Relaxed point defects in MgB2C2 (Pnnm)

Each is one defect in a periodic cell, named by the atoms that it adds and removes. Nearby atoms may have rearranged, and its site needn't be the most stable one. Unless it was free, the lattice is the bulk crystal's, which may come from another functional.

B in place of one Mg atom (B41C40Mg19, charge +1), loosely relaxed in r2SCAN:
100
Lattice="-9.233 0 -2.7656 4.6165 7.2033 -5.5313 4.6165 -7.2033 -5.5313" pbc="T T T"
C -1 -1.644 -12.453
Mg -0.034 -0.071 -11.193
C 1.308 -2.017 -11.071
B -1.775 -1.669 -11.088
B 2.834 -1.65 -11.064
Mg 4.619 -0.062 -11.059
B 1.765 1.648 -11.057
C -1.344 2.019 -11.053
Mg -2.192 -3.513 -9.702
B 5.147 -1.967 -9.681
B 0.532 -1.935 -9.691
C -1 -1.565 -9.689
C 3.614 -1.587 -9.676
C 0.976 1.575 -9.706
C 5.604 1.588 -9.693
B -0.551 1.931 -9.679
B 4.059 1.923 -9.684
Mg -2.333 3.606 -9.654
Mg 2.298 3.609 -9.664
B -4.445 -5.832 -8.296
B -2.754 -5.466 -8.294
C -1.279 -5.167 -8.294
C -3.298 -2.053 -8.3
C 1.301 -2.017 -8.301
C 5.922 -2.044 -8.297
B 2.837 -1.66 -8.297
B -1.78 -1.622 -8.303
Mg -0.005 -0.002 -8.323
Mg 4.609 -0.038 -8.291
B -2.853 1.624 -8.299
B 1.763 1.638 -8.304
B 6.361 1.64 -8.297
C -1.324 1.992 -8.3
C 3.29 1.988 -8.306
C -3.297 5.099 -8.296
C 1.299 5.152 -8.297
B -1.796 5.533 -8.295
C -3.651 -5.55 -6.953
B 4.032 -5.161 -6.979
C 0.998 -5.626 -6.902
B -0.53 -5.277 -6.902
Mg 2.213 -3.557 -6.937
Mg -2.192 -3.506 -6.899
B -4.082 -1.983 -6.916
B 5.149 -1.981 -6.918
B 0.52 -1.924 -6.914
C -5.612 -1.615 -6.916
C 3.616 -1.614 -6.912
C -1.005 -1.546 -6.911
C -3.633 1.546 -6.912
C 0.983 1.568 -6.916
C 5.598 1.55 -6.919
B -5.164 1.917 -6.915
B -0.545 1.931 -6.915
B 4.066 1.919 -6.917
Mg -2.326 3.598 -6.92
Mg 2.314 3.605 -6.906
B -4.087 5.244 -6.946
B 0.525 5.233 -6.908
B 5.141 5.245 -6.88
C 3.612 5.549 -6.911
C -1.003 5.631 -6.914
B -5.206 -5.165 -6.846
B 1.757 -5.594 -5.527
C -1.331 -5.208 -5.544
C 3.309 -5.191 -5.531
C -3.304 -2.047 -5.531
C 1.299 -2.03 -5.529
B -6.395 -1.662 -5.53
B 2.84 -1.677 -5.529
B -1.783 -1.631 -5.516
Mg -4.604 -0.044 -5.536
Mg -0.011 0 -5.504
Mg 4.606 -0.031 -5.532
B -2.849 1.631 -5.533
B 1.763 1.636 -5.527
C -5.946 1.992 -5.517
C -1.325 2.013 -5.527
C 3.289 1.989 -5.528
C 1.31 5.175 -5.529
B 2.866 5.549 -5.534
C -5.618 -1.584 -4.152
B -5.14 1.924 -4.156
B -0.541 1.944 -4.15
Mg -2.314 3.624 -4.173
Mg 2.324 3.621 -4.167
Mg 2.201 -3.561 -4.12
B -4.094 -1.975 -4.146
B 0.52 -1.93 -4.135
C -1.007 -1.573 -4.139
C -3.624 1.557 -4.143
C 0.977 1.568 -4.124
C 1.305 -2.016 -2.754
Mg -4.599 -0.066 -2.77
B -2.862 1.645 -2.764
B 1.771 1.644 -2.773
C -1.339 2.033 -2.775
B -1.778 -1.691 -2.748
Mg -0.044 -0.073 -2.635
C 0.967 1.649 -1.341

One interstitial Mg atom (B80C80Mg41, charge +2), relaxed in r2SCAN:
201
Lattice="-9.233 -7.2033 5.5313 9.233 -7.2033 5.5313 0 0 13.8282" pbc="T T T"
C -0.973 -1.558 1.381
C 1.331 -2.01 2.765
B -1.748 -1.643 2.765
B -5.15 -5.276 4.147
B 4.037 -5.275 4.146
B -0.554 -5.249 4.148
Mg -2.296 -3.598 4.147
Mg 2.3 -3.602 4.148
C -0.971 -1.578 4.148
B 0.554 -1.947 4.151
B -2.856 -5.558 5.531
B 6.323 -5.605 5.531
B 1.741 -5.548 5.53
C -5.931 -5.17 5.531
C -1.334 -5.181 5.531
C 3.271 -5.196 5.531
C 1.334 -2.022 5.531
B -1.741 -1.655 5.533
C -5.592 -8.784 6.914
C -0.976 -8.81 6.923
C 3.651 -8.778 6.908
C 5.564 -5.659 6.917
C -3.632 -5.641 6.916
C 0.971 -5.625 6.915
B -5.15 -5.273 6.913
B -0.554 -5.256 6.912
B 4.037 -5.276 6.915
Mg -2.3 -3.601 6.915
Mg 2.296 -3.605 6.916
B 0.554 -1.953 6.915
C -0.97 -1.587 6.916
C -3.293 -9.239 8.298
C 1.363 -9.157 8.287
C 5.958 -9.21 8.294
B -1.75 -8.937 8.301
B -6.375 -8.848 8.295
B 2.883 -8.814 8.281
Mg -9.209 -7.218 8.319
Mg -4.616 -7.203 8.297
Mg -0.024 -7.188 8.276
Mg 4.616 -7.203 8.297
B -2.858 -5.558 8.3
B 1.748 -5.56 8.298
B 6.35 -5.592 8.313
C -5.94 -5.167 8.296
C -1.331 -5.193 8.298
C 3.275 -5.196 8.3
C 1.331 -2.025 8.298
B -1.747 -1.658 8.299
Mg 0.01 -0.007 8.287
B -0.612 -12.521 9.645
Mg -2.563 -10.887 9.638
Mg 2.562 -10.728 9.639
B 0.612 -9.091 9.646
B -4.083 -9.133 9.681
B 5.196 -9.13 9.679
C -0.953 -8.925 9.69
C -5.601 -8.766 9.678
C 3.669 -8.747 9.677
C -3.641 -5.622 9.68
C 0.973 -5.645 9.682
C 5.583 -5.629 9.687
B -0.553 -5.269 9.68
B 4.053 -5.263 9.683
B -5.164 -5.246 9.681
Mg -2.304 -3.603 9.682
Mg 2.307 -3.604 9.682
B 0.552 -1.953 9.68
C -0.973 -1.584 9.681
Mg 0.021 -0.02 11.041
B 1.761 -12.653 11.063
C -1.388 -12.439 11.063
Mg 0 -10.805 11.063
C -3.302 -9.236 11.063
C 1.388 -9.171 11.062
C 5.962 -9.21 11.063
B -1.761 -8.957 11.063
B -6.377 -8.849 11.063
B 2.91 -8.801 11.064
Mg -9.222 -7.208 11.074
Mg -4.644 -7.18 11.065
Mg -0.042 -7.181 11.064
Mg 4.658 -7.182 11.068
B -2.864 -5.554 11.063
B 1.756 -5.567 11.064
B 6.375 -5.548 11.066
C -5.946 -5.172 11.063
C -1.333 -5.202 11.065
C 3.282 -5.187 11.065
C 1.332 -2.013 11.064
B -1.755 -1.649 11.062
C 0.953 -12.685 12.436
B -4.084 -9.13 12.447
B 5.196 -9.131 12.448
C -0.953 -8.924 12.436
C -5.602 -8.765 12.447
C 3.671 -8.742 12.449
C -3.64 -5.617 12.447
C 0.977 -5.643 12.447
C 5.596 -5.616 12.446
B -0.55 -5.267 12.447
B 4.063 -5.254 12.446
B -5.165 -5.244 12.447
Mg -2.308 -3.602 12.447
Mg 2.307 -3.601 12.444
B 0.55 -1.936 12.444
C -0.977 -1.56 12.444
B -0.612 -12.519 12.48
Mg -2.562 -10.882 12.487
Mg 2.563 -10.723 12.488
B 0.612 -9.089 12.48
B 1.75 -12.673 13.825
C -1.363 -12.453 13.839
C -3.293 -9.234 13.827
C 5.957 -9.217 13.831
C 1.364 -9.149 13.838
B -6.378 -8.855 13.831
B -1.751 -8.931 13.825
B 2.885 -8.805 13.845
Mg -4.631 -7.19 13.833
Mg 4.646 -7.191 13.831
B 1.755 -5.554 13.829
B 6.373 -5.552 13.826
B -2.862 -5.549 13.829
C -5.946 -5.174 13.83
C -1.332 -5.189 13.827
C 3.282 -5.184 13.826
C 1.333 -2 13.826
B -1.756 -1.636 13.828
Mg -0.021 -7.183 13.851
C 0.976 -12.8 15.202
B -0.56 -12.474 15.213
Mg -2.315 -10.821 15.227
Mg 2.316 -10.782 15.228
B -4.07 -9.156 15.212
B 0.561 -9.131 15.213
B 5.18 -9.146 15.215
C -5.594 -8.785 15.21
C -0.976 -8.806 15.201
C 3.653 -8.772 15.217
C -3.639 -5.621 15.212
C 0.973 -5.619 15.211
C 5.58 -5.634 15.205
B -5.164 -5.251 15.21
B -0.552 -5.25 15.212
B 4.053 -5.26 15.208
Mg -2.307 -3.599 15.209
Mg 2.303 -3.6 15.209
B 0.553 -1.934 15.211
B 1.76 -12.741 16.59
C -1.329 -12.395 16.594
C -3.287 -9.232 16.592
C 1.331 -9.211 16.594
C 5.951 -9.223 16.596
B -6.371 -8.857 16.593
B -1.76 -8.867 16.591
B 2.86 -8.854 16.597
Mg -4.602 -7.216 16.59
Mg -0.01 -7.195 16.604
Mg 4.587 -7.215 16.591
B -2.855 -5.552 16.591
B 6.348 -5.602 16.577
B 1.747 -5.545 16.592
C -5.94 -5.172 16.595
C -1.331 -5.178 16.593
C 3.276 -5.189 16.592
C 0.981 -12.82 17.977
B -0.548 -12.462 17.978
Mg -2.304 -10.808 17.978
Mg 2.305 -10.802 17.976
B -4.068 -9.162 17.975
B 5.17 -9.152 17.976
B 0.548 -9.148 17.976
C -5.593 -8.79 17.976
C -0.981 -8.79 17.977
C 3.637 -8.791 17.976
C 5.562 -5.665 17.973
C -3.631 -5.641 17.975
C 0.971 -5.616 17.975
Mg -0.012 -7.198 19.348
B 1.76 -12.743 19.363
C -1.331 -12.398 19.36
C -3.287 -9.235 19.36
C 1.329 -9.215 19.359
C 5.951 -9.219 19.357
B -6.369 -8.853 19.36
B -1.76 -8.869 19.363
B 2.858 -8.858 19.356
Mg -9.191 -7.225 19.358
Mg -4.589 -7.226 19.357
Mg 4.575 -7.224 19.354
B -0.561 -12.479 20.741
Mg -2.316 -10.828 20.726
Mg 2.315 -10.788 20.726
B -4.069 -9.16 20.742
B 0.56 -9.136 20.741
B 5.18 -9.143 20.739
C 0.976 -12.804 20.753
B 1.751 -12.679 22.129
C -1.364 -12.46 22.116
C 0.952 -12.686 23.518
